Relaxed surfaces of Ti4N3 (R-3m)

Miller indices refer to the conventional cell with roughly a = 3.0 Å, c = 28.8 Å. A slab's termination, or an adsorbate's site, needn't be the most stable one. Unless it was free, the lattice is the bulk crystal's, which may come from another functional.

A (10-17) slab (15 N and 20 Ti atoms), relaxed in r2SCAN:
35
Lattice="2.9923 0 0 -1.4962 11.3749 0 0 0 24.0251" pbc="T T F"
N 1.496 0.122 7.428
Ti 1.496 10.155 7.448
N 1.496 3.1 7.608
Ti 0 1.641 7.682
N 1.496 6.055 7.707
Ti 0 4.555 7.838
Ti 0 7.425 7.911
Ti 1.496 0.027 9.589
N 0 1.486 9.681
Ti 1.496 2.96 9.793
N 0 4.465 9.828
Ti 1.496 5.997 9.902
N 0 7.472 9.963
Ti 1.496 8.926 10.031
Ti 0 1.442 11.762
N 1.496 2.868 11.902
Ti 0 4.359 11.957
N 1.496 5.865 12.013
Ti 0 7.37 12.068
N 1.496 8.861 12.123
Ti 0 10.288 12.263
Ti 1.496 2.804 13.994
N 0 4.257 14.063
Ti 1.496 5.732 14.123
N 0 7.264 14.197
Ti 1.496 8.769 14.232
N 0 10.243 14.344
Ti 0 0.328 14.436
Ti 0 4.304 16.114
Ti 0 7.175 16.188
N 1.496 5.674 16.318
Ti 0 10.088 16.343
N 1.496 8.629 16.417
N 0 0.232 16.597
Ti 1.496 1.574 16.577

A (1 0 -1 10) slab (18 N and 24 Ti atoms), relaxed in r2SCAN:
42
Lattice="2.9923 0 0 0 12.9399 0 0 0 25.3165" pbc="T T F"
N 1.496 1.221 7.45
Ti 0 2.582 7.462
N 1.496 11.212 7.818
Ti 0 12.679 7.82
N 1.496 8.239 8.135
Ti 0 9.776 8.135
Ti 0 6.898 8.349
Ti 1.496 4.425 9.284
N 0 2.986 9.409
Ti 1.496 1.523 9.624
N 0 12.929 9.785
Ti 1.496 11.43 9.998
N 0 9.952 10.126
Ti 1.496 8.496 10.278
Ti 0 6.166 11.154
N 1.496 4.708 11.33
Ti 0 3.224 11.484
N 1.496 1.731 11.722
Ti 0 0.227 11.892
N 1.496 11.69 12.093
Ti 0 10.265 12.186
Ti 1.496 7.865 13.131
N 0 6.44 13.224
Ti 1.496 4.963 13.424
N 0 3.459 13.595
Ti 1.496 1.966 13.833
N 0 0.481 13.987
Ti 1.496 11.964 14.162
Ti 0 9.634 15.039
N 1.496 8.178 15.19
Ti 0 6.699 15.319
N 1.496 5.2 15.531
Ti 0 3.667 15.692
N 1.496 2.204 15.907
Ti 0 0.765 16.033
Ti 1.496 11.232 16.967
Ti 1.496 8.353 17.182
N 0 9.891 17.181
Ti 1.496 5.451 17.497
N 0 6.918 17.499
Ti 1.496 2.607 17.855
N 0 3.969 17.866

A (10-14) slab (15 N and 20 Ti atoms), relaxed in r2SCAN:
35
Lattice="2.9923 0 0 0 10.2354 0 0 0 26.8944" pbc="T T F"
Ti 0 3.551 7.52
N 1.496 4.801 7.708
Ti 0 6.186 8.332
N 1.496 7.605 8.579
Ti 0 8.944 9.114
N 1.496 0.161 9.321
Ti 0 1.528 9.671
Ti 1.496 4.179 9.811
N 0 5.58 10.263
Ti 1.496 6.985 10.681
N 0 8.46 11.036
Ti 1.496 9.955 11.425
N 0 1.142 11.75
Ti 1.496 2.505 12.155
Ti 0 5.08 12.265
N 1.496 6.447 12.714
Ti 0 7.894 13.074
N 1.496 9.361 13.447
Ti 0 0.592 13.821
N 1.496 2.039 14.18
Ti 0 3.406 14.629
Ti 1.496 5.98 14.74
N 0 7.344 15.144
Ti 1.496 8.766 15.469
N 0 0.025 15.859
Ti 1.496 1.501 16.213
N 0 2.906 16.631
Ti 1.496 4.306 17.084
Ti 0 6.958 17.223
N 1.496 8.325 17.573
Ti 0 9.777 17.78
N 1.496 0.881 18.316
Ti 0 2.3 18.562
N 1.496 3.685 19.186
Ti 0 4.934 19.374
